Relaxed structures: amorphous Hf44Zr38Y18 oxide

A learned potential made each cell by melting and quenching, and DFT then relaxed it at 0 K.

A cell of the glass, with its volume free (Hf15O65Y6Zr13), relaxed in r2SCAN+rVV10:
99
Lattice="10.8466 0 0 0 10.8466 0 0 0 10.8466" pbc="T T T"
Hf 8.621 6.419 0.029
O 9.957 1.368 0.148
O 5.326 2.451 0.202
O 9.897 4.615 0.215
Y 6.317 0.55 0.363
O 1.632 3.102 0.528
Zr 0.8 8.089 0.638
Hf 5.401 8.069 0.56
Zr 1.335 1.119 0.827
Hf 3.241 6.024 0.776
O 1.17 6.013 0.914
O 3.352 8.128 0.991
O 7.659 2.436 1.102
Zr 6.278 4.093 1.22
O 4.088 4.239 1.172
O 9.845 7.292 1.487
O 5.41 6.241 1.635
O 8.075 5.463 1.739
Hf 9.067 1.249 2.147
O 2.339 0.076 2.2
O 7.433 0.069 2.157
Hf 10.161 5.126 2.282
O 5.424 9.217 2.253
O 9.989 10.205 2.517
O 0.299 1.581 2.715
O 9.334 3.314 2.692
O 1.126 8.648 2.666
O 3.063 6.355 2.91
Y 3.365 8.741 3.158
O 6.14 3.802 3.273
Zr 9.833 8.258 3.442
O 0.741 4.201 3.542
Zr 4.765 5.386 3.525
O 7.936 8.376 3.628
Hf 0.862 10.694 3.608
O 10.495 6.423 3.829
Hf 6.676 9.887 3.804
O 5.931 0.96 4.214
O 8.725 1.306 4.233
Zr 10.408 2.854 4.418
Hf 7.044 2.593 4.703
O 5.627 6.589 4.734
O 2.568 10.338 4.747
O 3.505 4.518 4.795
Y 1.597 5.816 4.788
O 5.032 9.35 5.022
O 8.603 3.875 5.134
O 10.798 9.335 5.11
O 2.88 7.689 5.221
O 0.227 1.025 5.34
Y 4.322 0.694 5.661
O 7.556 10.022 5.794
O 5.421 2.865 5.966
Zr 9.179 0.169 6.171
Hf 4.828 7.661 6.158
O 2.764 2.196 6.285
O 0.002 3.422 6.346
Hf 1.833 9.192 6.279
O 9.673 6.224 6.409
O 7.851 1.778 6.612
Hf 3.66 3.966 6.711
O 2.089 5.188 6.909
Zr 9.097 4.482 7.024
O 0.983 7.697 7.208
Zr 1.013 1.844 7.3
O 4.526 5.872 7.391
O 5.395 0.487 7.6
O 6.339 7.713 7.56
O 3.477 8.509 7.592
O 1.959 10.719 7.6
O 7.069 4.319 7.651
Hf 6.267 2.356 7.829
O 9.159 9.315 7.788
O 10.178 0.75 7.986
Hf 9.999 7.382 7.985
Y 6.82 9.698 8.229
Zr 2.538 6.616 8.359
O 4.552 3.288 8.528
Zr 6.266 6.007 8.724
O 1.769 2.852 8.824
O 9.948 3.508 8.762
O 8.546 6.142 8.756
O 0.441 6.009 8.902
O 7.367 1.752 9.368
Y 3.046 9.892 9.434
Zr 9.827 10.305 9.598
O 2.716 5.013 9.816
O 2.009 7.921 9.809
Hf 0.727 4.34 9.892
O 4.601 6.654 9.965
O 10.028 8.195 10.019
O 5.23 9.684 10.092
O 7.955 10.251 10.099
Zr 8.662 2.98 10.218
Hf 3.525 3.003 10.32
O 7.17 4.663 10.298
O 7.025 7.471 10.353
O 3.043 1.025 10.473
O 0.864 10.169 10.635

A cell of the glass, with its volume free (Hf15O65Y6Zr13), relaxed in r2SCAN+rVV10:
99
Lattice="10.6846 0 0 0 10.6846 0 0 0 10.6846" pbc="T T T"
O 4.614 8.074 0.071
O 5.923 5.774 0.152
O 4.479 3.412 0.345
Zr 3.565 9.901 0.347
O 7.268 2.007 0.965
O 7.513 7.907 1.131
O 0.593 1.326 1.224
Zr 9.225 2.028 1.186
Zr 6.253 3.879 1.151
Y 2.523 2.723 1.307
O 8.249 4.92 1.331
O 10.086 6.829 1.293
Hf 1.355 7.647 1.331
O 10.665 9.288 1.493
O 0.855 4.617 1.733
O 3.113 6.44 1.76
Y 5.438 7.276 1.963
O 4.87 10.233 1.98
O 2.374 9.278 2.269
Hf 8.966 8.564 2.352
O 9.124 0.303 2.607
O 5.709 5.273 2.57
Hf 9.695 5.281 2.729
Y 6.655 0.733 2.753
Hf 0.63 0.068 2.859
O 6.051 2.798 2.988
O 9.368 3.183 2.997
O 2.521 1.016 3.126
O 3.436 3.598 3.052
O 1.043 6.898 3.373
Hf 2.48 5.355 3.484
O 8.917 7.009 3.614
O 7.51 9.437 3.65
Zr 3.757 9.905 3.76
O 4.992 8.201 4.009
O 10.479 9.191 4.099
O 7.653 4.923 4.239
Hf 5.625 4.231 4.299
O 1.411 3.846 4.46
O 0.058 1.03 4.635
O 4.111 5.526 4.646
O 5.31 0.108 4.747
O 7.777 1.464 4.713
Zr 2.761 2.369 4.723
Hf 8.625 3.296 4.913
O 9.989 5.063 4.878
Zr 8.966 10.443 4.977
O 2.727 8.705 5.11
O 4.574 2.687 5.31
Zr 0.902 7.849 5.258
Zr 6.42 8.826 5.413
Hf 8.464 6.383 5.626
O 2.442 0.495 5.707
O 1.93 6.056 5.665
O 8.358 8.38 5.783
O 6.723 3.493 6.022
O 6.379 6.583 6.039
Y 3.916 6.959 6.216
Zr 6.116 1.537 6.347
Hf 0.693 4.557 6.313
O 9.976 2.892 6.407
O 7.254 10.442 6.478
Hf 0.603 1.233 6.718
O 10.409 6.984 6.742
O 1.978 2.91 6.764
O 9.887 10.44 6.761
O 4.958 8.84 6.922
O 8.442 4.922 7.071
Hf 3.239 10.049 7.23
O 1.977 8.284 7.406
O 4.536 1.035 7.46
O 7.713 1.865 7.939
Zr 6.395 5.18 7.889
O 1.795 0.396 8.231
O 4.772 4.057 8.306
O 0.274 4.475 8.279
O 4.574 6.58 8.288
Hf 9.095 3.357 8.41
Zr 8.506 0.008 8.454
O 10.358 1.566 8.55
Hf 0.438 7.663 8.616
Y 3.381 2.461 8.707
O 7.107 6.968 8.77
Hf 5.553 8.363 8.95
O 10.179 9.313 9.035
O 4.08 9.823 9.09
O 7.016 9.674 9.176
O 7.542 4.358 9.399
O 9.783 6.345 9.483
Zr 0.563 0.168 10.027
O 2.171 3.905 10.056
O 1.621 6.622 10.099
Y 3.835 5.554 10.152
Hf 0.451 4.892 10.335
O 9.221 0.515 10.432
O 9.797 3.363 10.398
O 1.758 9.104 10.424
Zr 8.021 6.339 10.511
O 2.798 1.041 10.554

A cell of the glass, with its volume free (Hf15O65Y6Zr13), relaxed in r2SCAN+rVV10:
99
Lattice="10.7551 0 0 0 10.7551 0 0 0 10.7551" pbc="T T T"
O 4.553 6.421 0.152
O 8.659 3.62 0.251
Y 1.679 2.047 0.492
Hf 2.533 6.884 0.483
O 3.149 0.156 0.605
Zr 5.008 1.174 0.657
O 1.714 8.719 0.855
O 0.087 0.493 1.141
O 0.351 3.772 1.106
O 7.375 6.034 1.086
O 9.492 8.797 1.076
O 0.532 6.295 1.271
O 6.592 8.36 1.409
O 3.8 2.653 1.521
O 2.793 5.057 1.707
O 6.53 2.277 1.83
Zr 7.483 4.119 1.795
O 5.44 4.674 1.841
Hf 5.501 6.804 2.077
O 3.686 7.683 2.153
Hf 0.252 8.082 2.251
O 5.079 0.173 2.47
O 8.3 0.349 2.645
Hf 10.026 1.328 2.707
Y 3.141 9.715 2.654
Hf 0.993 4.801 2.76
Y 7.943 8.923 2.946
O 1.054 2.528 3.017
O 8.969 3.028 2.961
Zr 4.09 3.822 3.218
O 9.454 7.413 3.368
Hf 6.549 1.154 3.487
O 1.091 9.459 3.536
O 7.419 4.84 3.749
O 1.207 6.715 3.744
O 4.691 5.662 3.987
O 6.355 7.654 3.977
O 5.29 2.651 4.32
O 2.379 4.167 4.376
O 10.331 4.906 4.395
O 6.893 10.149 4.52
O 10.506 0.88 4.583
O 3.74 8.864 4.711
Hf 8.747 3.7 4.872
O 7.785 1.814 5.123
Zr 1.154 2.48 5.08
Zr 6.481 6.008 5.148
Y 3.008 6.751 5.102
O 2.326 0.812 5.179
Hf 10.239 6.975 5.187
O 9.673 9.126 5.305
Zr 0.878 10 5.639
Hf 5.467 9.09 5.685
O 8.325 6.593 5.896
Zr 8.498 10.656 6.017
O 1.143 7.96 6.112
O 5.108 0.427 6.2
O 10.179 2.977 6.181
O 7.309 4.343 6.356
O 5.129 6.865 6.367
Y 6.046 2.518 6.497
O 7.298 9.381 6.864
O 10.267 0.257 7.053
Hf 3.365 0.911 7.069
O 2.404 5.828 7.068
O 1.691 2.336 7.158
O 4.054 2.9 7.184
O 10.385 6.216 7.264
O 2.142 10.094 7.4
O 4.725 8.945 7.553
O 7.385 1.414 7.845
Zr 8.485 5.604 7.817
Zr 10.497 2.062 8.08
Hf 1.184 7.197 8.119
Hf 2.631 4.056 8.155
O 8.966 3.716 8.529
Zr 4.896 7.139 8.563
Y 6.286 10.201 8.636
O 6.891 6.409 8.694
O 4.256 5.115 8.806
O 4.084 0.412 8.971
O 0.723 3.483 9.168
O 0.529 8.829 9.175
O 2.964 7.878 9.324
O 1.096 0.657 9.514
O 8.392 9.326 9.515
Hf 2.475 9.948 9.543
O 9.405 1.201 9.654
Hf 7.717 2.3 9.705
O 1.472 5.828 9.657
O 9.252 6.35 9.68
O 5.872 8.409 9.776
O 3.076 3.102 9.889
O 5.92 3.15 10.199
Hf 10.093 10.095 10.25
Zr 10.394 4.777 10.308
O 6.683 0.669 10.443
Zr 7.664 7.649 10.439
Zr 4.426 4.326 10.737

A cell of the glass, with its volume free (Hf15O65Y6Zr13), relaxed in r2SCAN+rVV10:
99
Lattice="10.7514 0 0 0 10.7514 0 0 0 10.7514" pbc="T T T"
O 4.226 10.447 0.12
O 2.363 8.666 0.234
O 8.225 10.143 0.23
O 0.355 0.027 0.347
O 2.457 1.488 0.376
O 0.639 3.34 0.525
O 7.432 4.118 0.598
Hf 9.297 3.51 0.836
O 4.717 2.805 0.94
O 10.244 8.315 1.028
Hf 6.155 10.2 1.03
O 2.086 5.643 1.087
O 7.61 6.88 1.308
O 5.203 5.754 1.41
Zr 3.405 7.111 1.412
O 5.413 8.281 1.433
Y 2.676 3.387 1.627
Y 2.512 10.454 1.745
O 9.026 1.927 2.001
Zr 6.042 3.896 1.963
Zr 9.43 6.939 2.122
Y 9.572 10.56 2.131
O 9.694 4.899 2.368
O 4.821 0.129 2.512
O 2.694 8.409 2.706
O 7.393 10.099 2.661
Hf 6.274 6.978 2.969
O 6.598 2.359 3.115
O 2.701 1.624 3.229
O 0.72 10.018 3.226
O 4.387 3.668 3.419
O 4.235 6.59 3.542
O 1.914 4.384 3.61
O 8.293 7.747 3.695
Zr 4.848 1.56 3.836
O 6.758 5.211 3.827
O 10.662 2.643 3.881
O 0.069 6.827 3.87
Hf 10.74 4.68 4.103
O 5.776 8.431 4.207
Zr 1.475 8.51 4.239
Y 8.381 2.177 4.344
O 9.143 0.099 4.517
Hf 3.568 5.032 4.693
Hf 7.287 9.695 4.655
Zr 1.651 2.286 4.824
O 6.496 0.702 5.078
O 8.971 4.559 5.243
O 3.104 9.299 5.154
O 2.437 6.719 5.562
Y 9.446 7.347 5.627
Hf 4.426 7.844 5.646
O 4.071 1.106 5.746
O 3.136 3.474 5.934
O 0.719 3.929 5.904
O 1.015 0.75 5.958
Hf 6.975 4.983 5.966
O 5.059 5.805 5.984
O 6.54 3.049 6.137
O 0.467 8.723 6.181
O 8.533 9.247 6.308
O 5.85 9.104 6.526
Hf 9.96 10.747 6.509
O 9.283 1.899 6.551
O 7.578 6.889 6.585
Zr 5.699 1.275 7.003
Y 2.727 10.518 6.965
Zr 9.919 3.698 7.155
O 10.467 6.13 7.17
Hf 1.632 7.268 7.482
O 3.596 8.105 7.547
O 8.309 4.652 7.822
O 7.317 0.178 7.91
Zr 7.189 8.594 7.906
Hf 2.82 3.526 7.954
O 4.725 2.689 8.245
O 2.333 5.514 8.184
O 4.429 0.059 8.347
O 2.24 1.577 8.446
O 10.187 0.09 8.622
O 0.644 3.562 8.595
O 1.744 9.256 8.6
Hf 9.206 6.29 8.809
O 9.196 8.36 8.826
O 7.224 6.698 9.03
O 0.623 7.056 9.369
Hf 3.779 8.975 9.5
Hf 8.171 0.756 9.615
O 5.998 8.853 9.68
Zr 0.777 1.715 9.905
O 9.382 2.323 9.88
Hf 0.129 9.073 9.919
Zr 4.264 1.644 10.025
O 2.939 3.766 9.985
Zr 1.261 5.129 10.048
O 4.127 7.037 10.134
O 6.343 1.121 10.419
O 9.871 5.308 10.41
Zr 6.103 6.928 10.607

A cell of the glass, with its volume free (Hf15O65Y6Zr13), relaxed in r2SCAN+rVV10:
99
Lattice="10.7236 0 0 0 10.7236 0 0 0 10.7236" pbc="T T T"
O 1.627 4.152 0.02
Y 4.485 0.755 0.085
O 3.886 9.263 0.097
Hf 8.653 2.86 0.291
Hf 8.061 6.223 0.371
Hf 7.703 10.37 0.493
O 1.07 6.623 0.571
O 5.958 6.585 0.635
O 9.658 9.808 0.614
O 10.448 1.989 0.777
O 6.972 4.339 0.819
O 6.792 1.578 0.94
O 4.115 4.697 1.017
O 9.664 5.058 1.095
O 6.072 9.254 1.344
O 3.391 7.172 1.516
Hf 2.19 5.219 1.714
Y 10.569 8.086 1.822
O 8.341 7.584 1.892
Y 1.68 1.627 2.146
O 3.799 0.436 2.178
O 1.724 9.355 2.155
O 8.587 2.969 2.442
Hf 5.078 5.914 2.358
Zr 3.893 9.058 2.406
Hf 6.469 2.975 2.532
O 8.167 10.46 2.597
O 1.349 3.671 2.699
O 0.834 6.202 2.964
Zr 7.165 8.79 3.135
O 4.555 2.698 3.226
Zr 10.045 4.527 3.225
O 0.144 0.539 3.296
O 5.389 7.574 3.337
O 6.133 4.732 3.525
O 3.409 5.467 3.5
Hf 8.993 1.299 3.821
O 8.669 5.778 3.819
O 5.425 9.878 3.774
O 6.838 1.673 4.019
O 10.505 8.314 4.144
Zr 1.223 9.795 4.239
Hf 4.732 0.981 4.255
O 2.943 8.379 4.251
O 10.087 2.916 4.504
O 2.714 0.594 4.603
Zr 1.93 6.393 4.723
Y 4.588 4.259 5.14
O 7.45 8.147 5.056
O 0.045 5.472 5.267
Zr 9.253 6.995 5.275
Y 5.092 8.156 5.506
O 9.095 0.458 5.572
O 2.433 4.684 5.895
O 4.363 2.171 5.997
O 4.782 10.284 6.13
O 4.274 6.328 6.202
O 1.167 10.087 6.215
Y 0.56 3.493 6.304
O 1.759 7.32 6.478
O 6.278 4.01 6.636
Zr 2.911 0.373 6.816
O 8.309 6.086 6.916
O 9.839 8.079 7.095
O 9.265 2.951 7.226
O 6.872 1.385 7.417
Zr 8.917 0.889 7.462
O 1.899 2.023 7.569
Hf 2.847 5.928 7.623
Hf 5.288 2.639 7.832
Hf 7.883 4.349 7.81
Zr 0.896 8.819 7.825
O 7.987 9.796 7.842
Zr 5.996 10.328 7.788
O 5.958 8.245 7.955
O 2.86 9.414 8.012
Zr 8.149 7.751 8.232
O 10.607 0.058 8.312
O 3.957 4.274 8.287
O 1.214 4.481 8.276
O 4.344 0.887 8.382
O 1.449 6.907 8.855
O 6.639 3.405 9.166
O 6.99 5.924 9.193
Hf 2.43 2.957 9.317
O 4.048 6.688 9.436
O 9.225 4.163 9.532
O 9.476 6.843 9.687
Hf 0.18 5.396 9.839
O 6.083 10.321 9.813
O 8.715 1.084 9.875
O 1.024 9.204 9.994
O 4.343 2.818 10.075
Hf 5.326 4.804 10.078
Zr 5.565 8.191 10.102
O 7.606 8.343 10.191
Hf 0.059 0.323 10.274
Zr 2.462 7.874 10.403
O 2.062 1.277 10.519

A cell of the glass, with its volume free (Hf15O65Y6Zr13), relaxed in r2SCAN+rVV10:
99
Lattice="10.8638 0 0 0 10.8638 0 0 0 10.8638" pbc="T T T"
Zr 8.335 1.793 0.12
O 8.319 5.407 0.133
Hf 6.256 9.143 0.19
O 9.857 0.401 0.37
O 6.892 0.267 0.49
O 9.862 3.145 0.737
O 3.517 5.464 0.716
O 1.467 7.747 0.698
O 5.717 7.192 0.852
O 4.301 9.615 0.866
Hf 0.637 1.934 1.1
O 7.201 3.309 1.089
O 1.62 10.849 1.328
O 4.246 1.178 1.465
O 2.066 3.199 1.484
O 10.454 5.644 1.499
O 10.428 9.064 1.776
Hf 8.63 10.175 1.845
Zr 8.716 4.612 2.107
O 7.099 8.958 2.14
Zr 6 1.964 2.2
O 8.141 1.296 2.261
Zr 3.081 4.516 2.539
Hf 0.47 7.268 2.461
O 4.843 3.551 2.841
Hf 4.016 10.379 2.773
O 0.105 1.492 2.94
O 7.081 5.467 2.967
Hf 6.085 7.381 2.957
O 1.838 6.025 3.202
O 4.485 8.538 3.357
Hf 0.564 10.385 3.354
O 5.662 0.358 3.462
O 1.542 8.615 3.647
O 9.406 10.322 3.647
O 2.479 0.347 3.742
O 9.571 3.82 3.691
O 4.623 5.974 3.672
O 9.957 6.722 3.985
O 6.756 2.637 4.137
Y 9.1 1.684 4.26
O 2.245 3.819 4.415
Hf 5.909 4.488 4.443
O 7.15 7.738 4.606
Y 0.322 4.903 4.75
Y 3.224 7.393 4.792
O 0.427 10.836 5.386
O 7.787 0.448 5.512
Zr 5.843 0.998 5.475
Zr 8.669 7.032 5.6
O 4.303 10.371 5.615
Zr 2.52 0.504 5.743
O 4.058 2.086 5.687
O 7.226 5.301 5.844
O 1.638 6.456 5.899
O 4.638 4.897 6.071
Hf 2.958 3.669 6.284
O 9.233 2.508 6.436
O 9.727 5.394 6.479
O 4.51 7.629 6.702
O 6.636 2.673 6.803
O 10.249 7.979 6.767
O 1.798 1.965 6.934
O 1.106 4.277 7.147
O 2.105 9.892 7.149
Hf 8.266 4.072 7.241
Hf 0.058 9.928 7.208
Zr 8.184 0.877 7.424
Hf 5.66 6.175 7.428
O 6.071 0.354 7.462
Zr 0.725 6.297 7.619
O 7.5 7.17 7.594
O 8.715 9.807 7.618
Y 4.383 9.653 7.747
O 10.322 0.835 8.088
O 3.747 3.508 8.161
Hf 0.53 2.554 8.386
O 6.713 4.539 8.544
Hf 5.496 2.414 8.567
O 9.617 3.643 8.847
Zr 8.832 8.171 8.778
O 4.246 0.85 9.039
O 2.168 6.316 9.03
O 10.061 6.504 9.09
O 10.79 9.043 9.087
O 7.46 1.867 9.187
O 4.682 5.97 9.219
O 5.345 8.638 9.385
O 1.142 4.001 9.841
Hf 3.141 4.556 9.791
O 2.537 9.572 9.886
O 1.457 1.448 10.016
O 4.873 3.324 10.352
Zr 10.208 4.999 10.375
O 8.218 8.836 10.539
Y 3.543 7.581 10.581
Zr 3.247 0.47 10.661
Y 6.165 5.105 10.751
Zr 0.698 9.48 10.853
